Relaxed structures: Cmcm InPO4(112) on F-43m ZnS(110)

2 cells of InPO4(112) on 5 of ZnS(110), with [1-10] along [1-11]; the film is strained by −0.2% and −4.2% in the plane and +1.6% along its normal. The learned potential PET-MAD placed the film on the substrate, for up to three pairs of terminations. DFT then relaxed up to 6 Å on each side of the interface, with the rest of the substrate held and the rest of the film rigid, and the same atoms of each slab alone.

The interface (28 In, 112 O, 28 P, 50 S and 50 Zn atoms), relaxed in r2SCAN+rVV10:
268
Lattice="-7.595 5.3705 0 -3.7975 -10.7409 0 0 0 51.2" pbc="T T F"
S -7.597 -6.62 6.768
S -3.799 -6.62 6.768
S -7.597 -1.25 6.768
S -3.799 -1.25 6.768
S -7.597 4.121 6.768
Zn -5.699 -7.673 7.334
Zn -9.497 -2.303 7.334
Zn -5.699 -2.303 7.334
Zn -1.902 -2.303 7.334
Zn -5.699 3.068 7.334
Zn -7.593 -5.374 8.709
Zn -3.796 -5.375 8.709
Zn -7.593 -0.004 8.709
Zn -3.796 -0.004 8.709
Zn -7.593 5.366 8.709
S -5.695 -9.398 8.81
S -9.493 -4.027 8.81
S -5.695 -4.027 8.81
S -1.898 -4.027 8.81
S -5.695 1.343 8.81
Zn -5.695 -8.045 10.716
S -7.594 -6.694 10.667
S -3.796 -6.694 10.667
Zn -9.493 -2.675 10.716
Zn -5.695 -2.675 10.716
Zn -1.898 -2.675 10.716
S -7.594 -1.324 10.667
S -3.796 -1.323 10.667
Zn -5.695 2.696 10.716
S -7.594 4.047 10.667
Zn -7.595 -5.37 12.587
Zn -3.797 -5.37 12.587
S -9.494 -4.028 12.587
S -5.696 -4.028 12.587
S -1.899 -4.028 12.587
Zn -7.595 0 12.587
Zn -3.797 0 12.587
Zn 0 0 12.587
S -5.696 1.343 12.587
S -1.899 1.343 12.587
Zn -5.696 -8.056 14.486
S -7.595 -6.713 14.486
S -3.797 -6.713 14.486
Zn -9.494 -2.685 14.486
Zn -5.696 -2.685 14.486
Zn -1.899 -2.685 14.486
S -7.595 -1.343 14.486
S -3.797 -1.343 14.486
Zn -5.696 2.685 14.486
S -7.595 4.028 14.486
Zn -7.595 -5.37 16.385
Zn -3.797 -5.37 16.385
S -9.494 -4.028 16.385
S -5.696 -4.028 16.385
S -1.899 -4.028 16.385
Zn -7.595 0 16.385
Zn -3.797 0 16.385
Zn 0 0 16.385
S -5.696 1.343 16.385
S -1.899 1.343 16.385
Zn -5.696 -8.056 18.283
S -7.595 -6.713 18.283
S -3.797 -6.713 18.283
Zn -9.494 -2.685 18.283
Zn -5.696 -2.685 18.283
Zn -1.899 -2.685 18.283
S -7.595 -1.343 18.283
S -3.797 -1.343 18.283
Zn -5.696 2.685 18.283
S -7.595 4.028 18.283
Zn -3.76 -5.347 20.145
Zn -7.624 0.067 20.121
Zn -7.563 -5.386 20.168
S -9.48 -4.063 20.208
S -5.664 -4.032 20.168
S -1.908 -3.952 20.183
Zn -3.832 -0.018 20.236
S -1.913 1.314 20.164
S -5.719 1.376 20.229
Zn -7.598 5.357 20.206
S -7.551 -1.42 21.88
S -7.659 -6.839 22.024
S -3.776 -6.785 21.98
Zn -5.672 -8.105 22.066
Zn -5.611 -2.655 22.087
Zn -9.454 -2.646 22.055
Zn -1.907 -2.582 22.114
Zn -5.857 2.643 22.215
S -7.606 4.149 22.213
S -3.787 -1.188 22.277
Zn -7.518 -5.137 23.456
Zn -3.752 -5.168 23.583
Zn -7.628 -0.128 23.735
S -1.802 -4.058 23.796
S -5.681 -4.035 23.884
Zn -3.791 -10.505 24.031
Zn -3.791 0.539 24.006
S -5.58 -9.117 24.117
S -9.371 -3.995 24.209
S -5.894 1.383 24.174
O -7.386 -1.57 25.063
O -3.83 -5.861 25.5
O -11.154 -5.271 26.227
O -7.113 -7.831 26.344
O -3.842 0.412 26.315
O -7.874 3.082 26.255
O -5.467 -2.573 26.39
P -6.81 -1.84 26.423
P -2.951 -5.016 26.546
O -9.089 -0.037 26.484
O -3.032 -3.506 26.554
In -7.34 1.182 26.706
In -5.272 -6.946 26.769
In -9.375 -4.153 26.779
In -3.754 -1.632 27.002
P -7.869 4.314 27.141
P -3.888 1.727 27.162
O -7.814 -2.728 27.274
O -6.498 -0.58 27.262
O -1.746 -0.834 27.617
O -5.37 2.023 27.552
O -8.098 -5.538 27.704
O -4.156 -8.381 27.779
O -3.662 -5.637 27.77
O -3.077 1.641 28.447
O -6.979 4.324 28.374
O -6.002 -6.271 28.762
O -9.743 -3.635 28.916
O -7.804 1.639 28.938
O -4.058 -0.978 29.014
P -7.418 -5.678 29.057
O -4.731 -3.315 29.099
P -3.569 -8.433 29.199
O -8.652 -0.666 29.182
In -7.961 -2.542 29.506
In -6.074 2.805 29.501
In -2.273 0.106 29.553
In -4.234 -5.266 29.677
O -7.15 -4.403 29.853
P -4.697 -2.059 29.944
P -8.487 0.635 29.926
O -3.432 -7.17 30.014
O -8.224 -6.608 30.019
O -4.39 -9.399 30.095
O -2.328 -4.245 30.298
O -6.141 -1.634 30.304
O -1.25 -1.349 30.61
O -5.043 1.368 30.609
O -3.896 -2.079 31.216
O -7.693 0.606 31.216
O -2.851 0.811 31.572
O -6.648 3.496 31.572
O -4.589 -4.816 31.694
O -8.387 -2.131 31.694
O -5.524 -7.074 31.868
O -9.321 -4.389 31.868
P -0.484 -1.355 31.914
P -4.281 1.33 31.914
In -4.803 -8.946 32.284
In -8.601 -6.261 32.284
In -2.907 -3.575 32.286
In -6.705 -0.89 32.286
P -5.327 -5.796 32.655
P -9.125 -3.11 32.655
O -0.286 -0.077 32.701
O -4.084 2.608 32.701
O -1.22 -2.338 32.872
O -5.017 0.347 32.872
O -2.959 -7.959 32.999
O -6.756 -5.274 32.999
O -1.921 -5.073 33.355
O -5.718 -2.388 33.355
O -4.559 -5.84 33.952
O -8.357 -3.154 33.952
O -3.514 -2.949 34.308
O -7.311 -0.264 34.308
O -5.252 -8.577 34.43
O -9.05 -5.891 34.43
P -4.945 -2.43 34.649
O -2.389 -0.094 34.603
P -8.742 0.255 34.649
O -6.187 2.591 34.603
In -3.57 -7.336 35.021
In -7.368 -4.65 35.021
In -1.669 -1.965 35.02
In -5.467 0.72 35.02
O -4.747 -1.152 35.437
P -2.193 1.185 35.39
O -8.545 1.533 35.437
P -5.991 3.87 35.39
O -5.68 -3.413 35.608
O -9.478 -0.728 35.608
O -3.622 1.707 35.734
O -7.42 4.392 35.734
O -6.382 -6.148 36.09
O -10.179 -3.463 36.09
O -5.222 -9.6 36.687
O -9.02 -6.915 36.687
O -4.177 -6.71 37.043
O -7.975 -4.024 37.043
O -2.118 -1.596 37.165
O -5.915 1.089 37.165
O -3.053 -3.854 37.339
O -6.85 -1.169 37.339
P -5.608 -6.191 37.385
P -9.405 -3.506 37.385
In -2.333 -5.726 37.755
In -6.13 -3.041 37.755
In -0.436 -0.355 37.757
In -4.234 2.33 37.757
P -2.856 -2.575 38.126
P -6.654 0.11 38.126
O -5.41 -4.913 38.172
O -9.208 -2.227 38.172
O -6.344 -7.173 38.343
O -10.141 -4.488 38.343
O -4.285 -2.054 38.47
O -8.083 0.632 38.47
O -3.247 0.833 38.826
O -7.045 3.518 38.826
O -2.075 -2.589 39.423
O -5.872 0.097 39.423
O -1.008 0.371 39.716
O -4.806 3.057 39.716
O -3.749 -7.512 39.999
O -2.731 -5.301 39.969
O -7.546 -4.827 39.999
O -6.529 -2.616 39.969
P -2.439 0.832 40.103
P -6.237 3.517 40.103
In -6.751 -6.715 40.371
In -10.548 -4.03 40.371
In -4.902 -1.315 40.595
In -8.7 1.37 40.595
P -3.546 -6.279 40.85
P -7.343 -3.593 40.85
O -6.157 -8.633 40.911
O -9.954 -5.948 40.911
O -4.978 -5.708 41.137
O -8.775 -3.023 41.137
O -3.054 -0.207 41.111
O -6.851 2.478 41.111
O -4.016 -2.867 41.623
O -7.813 -0.181 41.623
O -3.651 -9.114 42.278
O -7.448 -6.428 42.278
O -2.945 -6.403 42.251
O -6.742 -3.718 42.251
O -1.719 -3.219 42.514
O -5.516 -0.534 42.514
P -3.183 -2.923 42.912
P -6.981 -0.238 42.912
In -5.461 -5.116 43.141
In -9.258 -2.43 43.141
In -2.939 0.307 43.217
In -6.737 2.993 43.217
O -3.87 2.08 43.477
O -7.667 4.765 43.477
P -3.785 -9.818 43.641
P -7.583 -7.133 43.641
O -3.826 -4.05 43.78
O -3.183 -1.632 43.767
O -7.623 -1.364 43.78
O -6.981 1.053 43.767
O -5.16 -9.478 44.236
O -8.957 -6.793 44.236
O -6.375 -6.516 44.418
O -10.172 -3.831 44.418

The strained slab of Cmcm InPO4(112) alone (28 In, 112 O and 28 P atoms), relaxed in r2SCAN+rVV10:
168
Lattice="-7.595 5.3705 0 -3.7975 -10.7409 0 0 0 32" pbc="T T F"
O -4.541 -5.434 6.627
O -8.339 -2.748 6.628
O -1.958 -5.149 6.757
O -5.755 -2.463 6.757
O -7.096 -7.911 7.23
O -10.894 -5.225 7.23
O -3.931 0.42 7.26
O -7.729 3.106 7.26
P -3.321 -4.819 7.381
P -7.118 -2.134 7.381
O -3.245 -3.289 7.55
O -7.042 -0.604 7.55
In -4.182 -1.518 7.795
In -7.98 1.167 7.795
In -5.463 -6.853 7.871
In -9.26 -4.167 7.871
P -3.931 1.709 8.111
P -7.728 4.394 8.111
O -1.594 -0.682 8.522
O -5.391 2.003 8.522
O -3.415 -5.518 8.748
O -7.213 -2.832 8.748
O -4.158 -8.229 8.76
O -7.956 -5.543 8.76
O -3.083 1.663 9.391
O -6.88 4.349 9.39
O -5.925 -6.244 9.875
O -9.722 -3.559 9.875
O -4.063 -1.004 9.91
O -7.86 1.681 9.91
O -4.759 -3.319 10.114
O -8.557 -0.634 10.114
P -3.562 -8.358 10.164
P -7.359 -5.673 10.164
In -2.22 0.106 10.43
In -6.018 2.791 10.43
In -4.152 -5.235 10.641
In -7.949 -2.549 10.641
P -4.678 -2.041 10.917
P -8.475 0.644 10.917
O -4.378 -9.336 11.046
O -3.358 -7.123 11.015
O -8.175 -6.65 11.046
O -7.156 -4.438 11.015
O -2.308 -4.258 11.304
O -6.106 -1.573 11.304
O -1.242 -1.308 11.593
O -5.04 1.377 11.593
O -3.874 -2.047 12.194
O -7.672 0.638 12.194
O -2.829 0.843 12.55
O -6.627 3.529 12.55
O -4.568 -4.784 12.672
O -8.365 -2.099 12.672
O -5.502 -7.042 12.846
O -9.3 -4.357 12.846
P -4.26 1.362 12.892
P -8.057 4.048 12.892
In -4.782 -8.914 13.262
In -8.579 -6.228 13.262
In -2.886 -3.543 13.263
In -6.683 -0.858 13.263
P -5.306 -5.763 13.632
P -9.103 -3.078 13.632
O -0.265 -0.045 13.679
O -4.062 2.64 13.679
O -1.198 -2.306 13.85
O -4.996 0.38 13.85
O -2.937 -7.927 13.976
O -6.735 -5.241 13.976
O -1.899 -5.04 14.332
O -5.697 -2.355 14.332
O -4.538 -5.807 14.93
O -8.335 -3.122 14.93
O -3.493 -2.917 15.286
O -7.29 -0.232 15.286
O -5.231 -8.544 15.408
O -9.028 -5.859 15.408
P -4.923 -2.398 15.627
O -2.368 -0.061 15.581
P -8.721 0.287 15.627
O -6.165 2.624 15.581
In -3.549 -7.303 15.999
In -7.346 -4.618 15.999
In -1.648 -1.933 15.997
In -5.445 0.752 15.997
O -4.726 -1.12 16.415
P -2.172 1.218 16.368
O -8.523 1.565 16.415
P -5.969 3.903 16.368
O -5.659 -3.381 16.586
O -9.456 -0.695 16.586
O -3.601 1.739 16.712
O -7.398 4.424 16.712
O -6.36 -6.115 17.068
O -10.158 -3.43 17.068
O -5.201 -9.568 17.665
O -8.998 -6.882 17.665
O -4.156 -6.677 18.021
O -7.953 -3.992 18.021
O -2.096 -1.563 18.143
O -5.894 1.122 18.143
O -3.031 -3.822 18.317
O -6.828 -1.136 18.317
P -5.586 -6.158 18.363
P -9.384 -3.473 18.363
In -2.311 -5.693 18.733
In -6.108 -3.008 18.733
In -0.415 -0.322 18.734
In -4.212 2.363 18.734
P -2.835 -2.543 19.104
P -6.632 0.143 19.104
O -5.389 -4.88 19.15
O -9.187 -2.195 19.15
O -6.322 -7.141 19.321
O -10.12 -4.456 19.321
O -4.264 -2.021 19.448
O -8.061 0.664 19.448
O -3.226 0.865 19.804
O -7.024 3.551 19.804
O -2.053 -2.556 20.401
O -5.85 0.129 20.401
O -0.987 0.404 20.694
O -4.784 3.089 20.694
O -2.71 -5.269 20.947
O -6.507 -2.583 20.947
O -3.727 -7.48 20.977
O -7.525 -4.795 20.977
P -2.418 0.864 21.081
P -6.215 3.549 21.081
In -6.729 -6.683 21.349
In -10.527 -3.997 21.349
In -4.881 -1.282 21.573
In -8.678 1.403 21.573
P -3.524 -6.246 21.828
P -7.322 -3.561 21.828
O -6.135 -8.601 21.889
O -9.933 -5.916 21.889
O -4.956 -5.676 22.114
O -8.754 -2.99 22.114
O -3.032 -0.175 22.088
O -6.83 2.511 22.088
O -3.994 -2.834 22.601
O -7.792 -0.149 22.601
O -2.923 -6.371 23.229
O -6.721 -3.685 23.229
O -3.629 -9.081 23.255
O -7.427 -6.396 23.255
O -1.697 -3.187 23.492
O -5.495 -0.501 23.492
P -3.162 -2.891 23.89
P -6.959 -0.205 23.89
In -5.439 -5.083 24.119
In -9.237 -2.398 24.119
In -2.918 0.34 24.195
In -6.715 3.025 24.195
O -3.848 2.112 24.455
O -7.646 4.798 24.455
P -3.764 -9.785 24.619
P -7.561 -7.1 24.619
O -3.162 -1.6 24.745
O -6.959 1.086 24.745
O -3.804 -4.017 24.758
O -7.602 -1.332 24.758
O -5.138 -9.445 25.214
O -8.936 -6.76 25.214
O -6.353 -6.484 25.395
O -10.151 -3.799 25.395
